Relaxed structures: Fd-3m Pd13Te3(111) on P6/mmm ThIr5(0001)

1 cell of Pd13Te3(111) on 3 of ThIr5(0001), with [1-10] along [1-100]; the film is strained by +1.5% and +1.5% in the plane and −0.9% along its normal. The learned potential PET-MAD placed the film on the substrate, for up to three pairs of terminations. DFT then relaxed up to 6 Å on each side of the interface, with the rest of the substrate held and the rest of the film rigid, and the same atoms of each slab alone.

The interface (45 Ir, 52 Pd, 12 Te and 9 Th atoms), relaxed in r2SCAN+rVV10:
118
Lattice="0 9.1471 0 -7.9216 -4.5735 0 0 0 40.32" pbc="T T F"
Ir -5.217 -2.668 7.309
Ir -7.86 -1.907 7.309
Ir -7.858 1.905 7.309
Ir -2.576 1.905 7.309
Ir -5.219 2.666 7.309
Ir -2.579 7.24 7.309
Th -5.274 -0.004 7.684
Th -7.914 4.569 7.684
Th -2.633 4.569 7.684
Ir -2.802 -0.001 9.421
Ir -5.443 4.572 9.421
Ir -0.162 4.572 9.421
Ir -6.463 -2.101 9.575
Ir -6.463 2.098 9.574
Ir -1.181 2.098 9.574
Ir -3.823 2.472 9.575
Ir -3.822 6.671 9.574
Ir -1.182 7.046 9.575
Ir -7.906 -1.452 11.643
Ir -2.625 -1.452 11.643
Ir -7.907 1.447 11.644
Ir -2.626 1.447 11.644
Ir -5.266 3.121 11.643
Ir -5.267 6.02 11.644
Th -5.259 -0.011 11.926
Th -7.899 4.563 11.926
Th -2.618 4.563 11.926
Ir -6.556 -2.234 13.845
Ir -3.913 2.31 13.845
Ir -3.907 6.804 13.843
Ir -2.651 -0.019 13.885
Ir -6.578 2.224 13.882
Ir -1.264 2.228 13.881
Ir -5.338 4.572 13.892
Ir -0.058 4.562 13.86
Ir -1.264 6.908 13.861
Th -5.216 0.026 15.826
Th -2.677 4.535 15.826
Th -7.874 4.579 15.874
Ir -5.274 -2.973 16.021
Ir -2.582 1.456 16.036
Ir -5.27 3.043 15.992
Ir -7.843 -1.384 16.082
Ir -0.064 5.948 16.085
Ir -2.565 7.631 16.07
Ir -6.559 2.242 18.108
Ir -3.949 2.261 18.091
Ir -1.243 2.258 18.126
Ir -5.282 4.555 18.106
Ir -6.532 -2.265 18.184
Ir -3.93 6.829 18.165
Ir -1.299 6.812 18.204
Ir -2.567 -0.012 18.346
Ir -0.007 4.534 18.462
Pd -5.246 0.048 18.708
Pd -2.657 4.488 18.7
Pd -7.831 4.5 18.788
Pd -2.667 2.003 20.4
Pd -5.27 3.11 20.356
Pd -7.817 -2.511 20.517
Pd -5.231 -1.853 20.505
Pd -7.742 1.935 20.511
Pd -2.651 6.351 20.616
Te -1.917 -0.376 20.97
Pd -1.141 4.202 21.04
Pd -4.821 0.739 21.541
Pd -7.378 4.373 21.807
Te -4.815 5.175 21.834
Te -7.145 0.4 22.648
Pd -3.245 3.298 22.648
Pd -3.637 -1.367 22.739
Pd -6.437 -2.161 22.998
Pd -1.645 1.11 23.059
Pd -5.922 2.695 23.291
Pd -1.676 5.777 23.267
Pd -4.161 0.964 24.365
Pd -0.666 3.325 24.384
Pd -4.356 5.51 24.422
Pd -0.497 8.006 24.375
Te -7.066 -3.581 25.218
Te -3.105 -1.294 25.217
Pd -7.065 0.992 25.218
Te -3.105 3.281 25.218
Pd -5.676 -1.418 26.03
Pd -5.675 3.401 26.031
Pd -1.924 5.567 26.03
Pd -1.785 0.993 26.118
Pd -4.659 0.984 27.13
Pd -0.356 3.486 27.13
Pd -0.341 7.655 27.13
Pd -4.425 5.566 27.264
Pd -7.208 -3.579 27.858
Pd -3.033 -1.171 27.857
Te -7.066 0.992 27.941
Pd -3.035 3.155 27.858
Pd -5.754 -1.276 28.871
Te -1.782 0.989 28.862
Pd -5.751 3.263 28.87
Pd -1.764 5.571 28.871
Te -4.421 5.568 29.75
Pd -4.299 0.99 29.888
Pd -0.525 3.175 29.888
Pd -0.518 7.96 29.89
Pd -6.836 -3.576 30.492
Pd -3.207 -1.49 30.496
Pd -3.216 3.474 30.492
Pd -7.059 0.991 30.551
Pd -1.78 0.995 31.619
Pd -5.772 -1.227 31.756
Pd -5.779 3.222 31.752
Pd -1.706 5.565 31.756
Pd -4.418 5.569 32.35
Te -4.453 1.001 32.491
Te -0.435 3.31 32.488
Te -0.439 7.819 32.492
Pd -7.144 -3.58 33.071
Pd -3.057 -1.212 33.072
Pd -3.051 3.215 33.068

The strained slab of Fd-3m Pd13Te3(111) alone (52 Pd and 12 Te atoms), relaxed in r2SCAN+rVV10:
64
Lattice="0 9.1471 0 -7.9216 -4.5735 0 0 0 28" pbc="T T F"
Pd -4.479 5.563 7.098
Pd -3.095 -1.188 7.845
Pd -7.244 -3.58 7.863
Pd -3.093 3.171 7.863
Pd -7.115 0.996 7.974
Te -1.84 0.987 8.391
Pd -5.708 -1.43 8.566
Pd -5.711 3.429 8.568
Pd -1.999 5.576 8.566
Pd -4.47 0.998 9.361
Pd -0.51 3.29 9.36
Pd -0.514 7.861 9.362
Te -4.473 5.572 9.557
Te -7.109 1.005 10.424
Pd -7.005 -3.569 10.537
Pd -3.207 -1.384 10.526
Pd -3.202 3.382 10.537
Pd -1.834 0.996 10.941
Pd -5.915 -1.08 11.245
Pd -1.59 5.57 11.244
Pd -5.911 3.081 11.252
Pd -4.306 0.993 12.274
Pd -0.593 3.144 12.261
Pd -4.475 5.569 12.264
Pd -0.6 8 12.274
Te -7.115 -3.579 13.119
Te -3.154 -1.291 13.119
Pd -7.114 0.994 13.119
Te -3.154 3.283 13.12
Pd -5.725 -1.415 13.932
Pd -5.724 3.403 13.932
Pd -1.974 5.57 13.932
Pd -1.834 0.995 14.02
Pd -4.708 0.986 15.032
Pd -0.405 3.489 15.032
Pd -0.391 7.657 15.031
Pd -4.474 5.568 15.166
Pd -7.257 -3.577 15.759
Pd -3.082 -1.168 15.759
Te -7.115 0.995 15.842
Pd -3.085 3.157 15.759
Pd -5.803 -1.273 16.773
Te -1.831 0.992 16.763
Pd -5.8 3.265 16.771
Pd -1.813 5.573 16.773
Te -4.471 5.57 17.652
Pd -4.348 0.992 17.79
Pd -0.574 3.178 17.79
Pd -0.568 7.963 17.792
Pd -6.885 -3.574 18.394
Pd -3.256 -1.488 18.398
Pd -3.266 3.477 18.393
Pd -7.108 0.994 18.453
Pd -1.829 0.997 19.521
Pd -5.821 -1.225 19.658
Pd -5.828 3.224 19.653
Pd -1.756 5.568 19.657
Pd -4.467 5.572 20.252
Te -4.502 1.004 20.392
Te -0.484 3.312 20.39
Te -0.489 7.822 20.394
Pd -7.194 -3.578 20.973
Pd -3.106 -1.21 20.973
Pd -3.1 3.218 20.969

The interface (45 Ir, 52 Pd, 12 Te and 9 Th atoms), relaxed in r2SCAN+rVV10:
118
Lattice="0 9.1471 0 -7.9216 -4.5735 0 0 0 40.32" pbc="T T F"
Ir -5.217 -2.668 7.394
Ir -7.86 -1.907 7.394
Ir -7.858 1.905 7.394
Ir -2.576 1.905 7.394
Ir -5.219 2.666 7.394
Ir -2.579 7.24 7.394
Th -5.274 -0.004 7.769
Th -7.914 4.569 7.769
Th -2.633 4.569 7.769
Ir -2.802 -0.001 9.506
Ir -5.443 4.572 9.506
Ir -0.162 4.572 9.506
Ir -6.463 -2.101 9.66
Ir -6.463 2.098 9.659
Ir -1.181 2.098 9.659
Ir -3.823 2.472 9.66
Ir -3.822 6.671 9.659
Ir -1.182 7.046 9.66
Ir -7.906 -1.452 11.728
Ir -2.625 -1.452 11.728
Ir -7.907 1.447 11.729
Ir -2.626 1.447 11.729
Ir -5.266 3.121 11.728
Ir -5.267 6.02 11.729
Th -5.259 -0.011 12.011
Th -7.899 4.563 12.011
Th -2.618 4.563 12.011
Ir -6.563 -2.251 13.914
Ir -6.548 2.248 13.896
Ir -1.288 2.244 13.897
Ir -3.923 2.31 13.873
Ir -3.903 6.83 13.905
Ir -1.258 6.927 13.885
Ir -5.324 4.548 14.018
Ir -0.005 4.602 14.027
Ir -2.643 0.012 14.09
Th -2.615 4.611 15.768
Th -5.277 -0.143 15.973
Th -7.876 -4.47 16.142
Ir -0.068 2.995 16.061
Ir -5.205 6.083 16.055
Ir -2.761 1.692 16.159
Ir -7.816 1.797 16.157
Ir -5.254 2.764 16.167
Ir -2.442 7.54 16.159
Ir -6.554 -2.234 18.122
Ir -7.851 0.061 18.065
Ir -5.211 4.552 18.113
Ir -3.947 -2.266 18.214
Ir -2.589 0.037 18.212
Ir -1.282 2.32 18.299
Ir -3.936 2.275 18.42
Ir -6.576 2.405 18.477
Pd -2.546 4.641 18.466
Ir -1.267 6.936 18.451
Pd -5.24 0.044 18.925
Pd -0.048 9.115 19.41
Pd -5.429 5.893 20.324
Pd -3.208 -1.232 20.513
Pd -7.499 0.967 20.507
Te -7.822 -2.189 20.566
Pd -3.614 3.876 20.725
Pd -2.366 1.345 20.754
Pd -6.201 3.309 21.128
Te -1.919 5.925 21.457
Pd -5.726 -0.804 21.622
Te -4.57 1.525 22.291
Pd -0.78 8.22 22.33
Pd -0.709 3.801 22.535
Pd -4.266 5.979 22.622
Pd -7.083 -3.258 22.822
Pd -3.368 -0.568 23.228
Pd -6.968 1.42 23.204
Pd -3.338 3.457 23.338
Pd -1.646 1.38 24.177
Pd -5.979 3.823 24.217
Pd -1.812 5.994 24.172
Pd -5.951 -1.039 24.327
Pd -4.536 1.388 25.112
Te -0.576 3.677 25.112
Te -4.537 5.962 25.112
Te -0.576 8.249 25.111
Pd -3.147 -1.022 25.924
Pd -7.317 1.39 25.924
Pd -3.146 3.797 25.925
Pd -7.177 -3.185 26.012
Pd -5.748 -0.691 27.024
Pd -2.129 1.38 27.024
Pd -5.734 3.478 27.024
Pd -1.895 5.962 27.158
Te -4.536 1.388 27.835
Pd -0.506 3.551 27.752
Pd -4.679 5.964 27.752
Pd -0.503 8.372 27.751
Te -7.174 -3.187 28.769
Pd -3.219 -0.887 28.768
Pd -7.162 1.392 28.768
Pd -3.218 3.666 28.767
Te -1.885 5.96 29.648
Pd -5.909 -0.998 29.85
Pd -1.779 1.386 29.848
Pd -5.906 3.778 29.848
Pd -4.533 1.388 30.328
Pd -0.685 3.868 30.387
Pd -4.297 5.965 30.385
Pd -0.68 8.051 30.389
Pd -7.173 -3.184 31.487
Pd -3.249 -0.822 31.674
Pd -7.087 1.385 31.678
Pd -3.253 3.604 31.674
Pd -1.889 5.964 32.242
Te -5.844 -0.901 32.493
Te -1.889 1.394 32.493
Te -5.848 3.671 32.491
Pd -4.529 1.388 32.966
Pd -0.537 3.632 32.969
Pd -4.584 5.958 32.967
Pd -0.539 8.303 32.971

The strained slab of Fd-3m Pd13Te3(111) alone (52 Pd and 12 Te atoms), relaxed in r2SCAN+rVV10:
64
Lattice="0 9.1471 0 -7.9216 -4.5735 0 0 0 26.88" pbc="T T F"
Pd -0.54 3.486 6.922
Pd -4.732 5.906 6.922
Pd -0.535 8.334 6.914
Pd -4.578 1.332 7.005
Te -7.216 -3.236 7.447
Pd -7.346 1.334 7.55
Pd -3.192 -1.065 7.551
Pd -3.188 3.74 7.558
Te -1.934 5.912 8.19
Pd -5.887 -0.934 8.385
Pd -1.936 1.34 8.373
Pd -5.892 3.624 8.373
Te -4.56 1.362 9.458
Pd -0.659 3.736 9.545
Pd -4.456 5.928 9.544
Pd -0.671 8.099 9.539
Pd -7.211 -3.228 9.977
Pd -3.362 -0.738 10.222
Pd -6.978 1.349 10.221
Pd -3.357 3.447 10.236
Pd -1.927 5.924 11.033
Pd -5.962 -1.066 11.258
Pd -1.767 1.343 11.27
Pd -5.974 3.77 11.269
Pd -4.569 1.346 12.1
Te -0.608 3.635 12.101
Te -4.57 5.92 12.1
Te -0.609 8.207 12.1
Pd -3.179 -1.064 12.913
Pd -7.35 1.348 12.913
Pd -3.179 3.755 12.913
Pd -7.21 -3.227 13.001
Pd -5.781 -0.734 14.012
Pd -2.162 1.338 14.012
Pd -5.766 3.435 14.012
Pd -1.928 5.92 14.146
Pd -0.539 3.509 14.74
Pd -4.711 5.922 14.74
Pd -0.536 8.33 14.74
Te -4.569 1.346 14.823
Te -7.207 -3.229 15.757
Pd -3.252 -0.929 15.756
Pd -7.195 1.35 15.757
Pd -3.251 3.624 15.755
Te -1.917 5.917 16.637
Pd -5.942 -1.04 16.838
Pd -1.812 1.344 16.837
Pd -5.939 3.736 16.836
Pd -4.566 1.346 17.316
Pd -0.718 3.826 17.375
Pd -4.33 5.923 17.373
Pd -0.713 8.009 17.378
Pd -7.206 -3.226 18.476
Pd -3.282 -0.864 18.663
Pd -7.12 1.343 18.666
Pd -3.286 3.562 18.662
Pd -1.922 5.922 19.23
Te -5.877 -0.943 19.482
Te -1.922 1.352 19.482
Te -5.881 3.629 19.48
Pd -4.562 1.346 19.955
Pd -0.57 3.59 19.957
Pd -4.617 5.916 19.956
Pd -0.572 8.261 19.96

The interface (45 Ir, 52 Pd, 12 Te and 9 Th atoms), relaxed in r2SCAN+rVV10:
118
Lattice="0 9.1471 0 -7.9216 -4.5735 0 0 0 40.32" pbc="T T F"
Ir -6.631 -2.336 7.393
Ir -3.982 -2.245 7.394
Ir -7.873 0.003 7.393
Ir -2.592 0.002 7.393
Ir -3.99 2.238 7.393
Ir -6.622 2.328 7.394
Ir -1.341 2.328 7.394
Ir -5.233 4.576 7.393
Ir -1.35 6.811 7.393
Ir -2.641 -1.524 9.484
Th -5.275 -0.006 9.503
Ir -7.92 1.521 9.483
Ir -2.639 1.521 9.483
Ir -5.282 3.05 9.484
Ir -0.001 3.05 9.484
Th -7.916 4.567 9.503
Th -2.635 4.567 9.503
Ir -5.28 6.094 9.483
Ir -6.72 -2.49 11.638
Ir -4.078 -2.078 11.641
Ir -7.687 0.003 11.643
Ir -2.406 0.003 11.643
Ir -4.079 2.084 11.638
Ir -6.719 2.495 11.641
Ir -1.438 2.495 11.641
Ir -5.046 4.576 11.643
Ir -1.439 6.657 11.638
Th -5.329 -0.085 13.436
Th -7.909 -4.55 13.777
Ir -0.195 2.959 13.849
Th -2.554 4.728 13.839
Ir -5.264 5.886 13.848
Ir -0.01 6.179 13.791
Ir -2.564 7.655 13.791
Ir -2.703 1.806 13.87
Ir -5.009 3.134 13.87
Ir -6.573 -2.233 15.857
Ir -3.899 -2.212 15.851
Ir -7.892 0.092 15.854
Ir -2.442 0.143 15.853
Ir -6.58 2.532 15.853
Ir -1.261 6.967 16.132
Ir -3.788 2.59 16.179
Ir -1.226 2.444 16.318
Ir -5.195 4.736 16.318
Th -5.176 0.187 16.983
Th -7.85 -4.447 17.871
Th -2.52 4.787 17.997
Ir -2.867 -1.316 18.08
Ir -7.631 1.434 18.081
Ir -5.241 -2.53 18.215
Ir -7.494 -1.231 18.217
Ir -2.684 1.288 18.293
Ir -5.466 2.896 18.292
Pd -5.105 0.314 19.705
Pd -1.069 7.302 19.922
Pd -1.433 2.888 20.012
Pd -4.712 4.781 20.014
Pd -7.332 -3.543 20.491
Pd -3.767 -1.909 20.505
Pd -7.698 0.36 20.507
Te -3.887 2.423 20.647
Pd -2.162 0.396 21.088
Pd -6.505 2.904 21.089
Pd -2.282 5.203 21.548
Te -6.135 -1.473 21.598
Pd -4.862 0.737 22.537
Te -0.941 7.528 22.491
Pd -0.755 2.941 22.575
Pd -5.006 5.394 22.576
Pd -3.477 3.135 23.091
Pd -7.653 -4.099 23.226
Pd -3.37 -1.549 23.217
Pd -7.587 0.886 23.218
Pd -2.309 0.877 24.248
Pd -6.016 3.018 24.248
Pd -6.151 -1.495 24.258
Pd -2.259 5.244 24.359
Te -4.846 0.765 25.142
Te -0.885 3.051 25.142
Te -4.846 5.34 25.143
Pd -0.885 7.625 25.142
Pd -7.416 -3.687 25.955
Pd -3.665 -1.52 25.954
Pd -7.417 0.641 25.955
Pd -3.526 3.052 26.042
Pd -2.082 0.567 27.054
Pd -6.4 3.043 27.054
Pd -2.097 5.545 27.054
Pd -6.166 -1.522 27.188
Pd -4.774 0.888 27.782
Pd -1.027 3.054 27.782
Pd -4.776 5.214 27.782
Te -0.885 7.625 27.865
Pd -7.489 -3.818 28.797
Pd -3.511 -1.519 28.799
Pd -7.489 0.776 28.798
Te -3.523 3.05 28.799
Te -6.155 -1.524 29.678
Pd -2.255 0.868 29.878
Pd -6.049 3.05 29.878
Pd -2.258 5.239 29.88
Pd -4.95 0.567 30.419
Pd -0.646 3.055 30.415
Pd -4.955 5.531 30.417
Pd -0.882 7.624 30.358
Pd -3.522 3.053 31.517
Pd -7.524 -3.88 31.704
Pd -3.435 -1.525 31.708
Pd -7.52 0.841 31.704
Pd -6.159 -1.52 32.272
Te -2.197 0.76 32.521
Te -6.159 3.057 32.524
Te -2.193 5.336 32.524
Pd -4.81 0.819 33.001
Pd -0.933 3.048 32.997
Pd -4.807 5.295 32.999
Pd -0.877 7.625 32.997
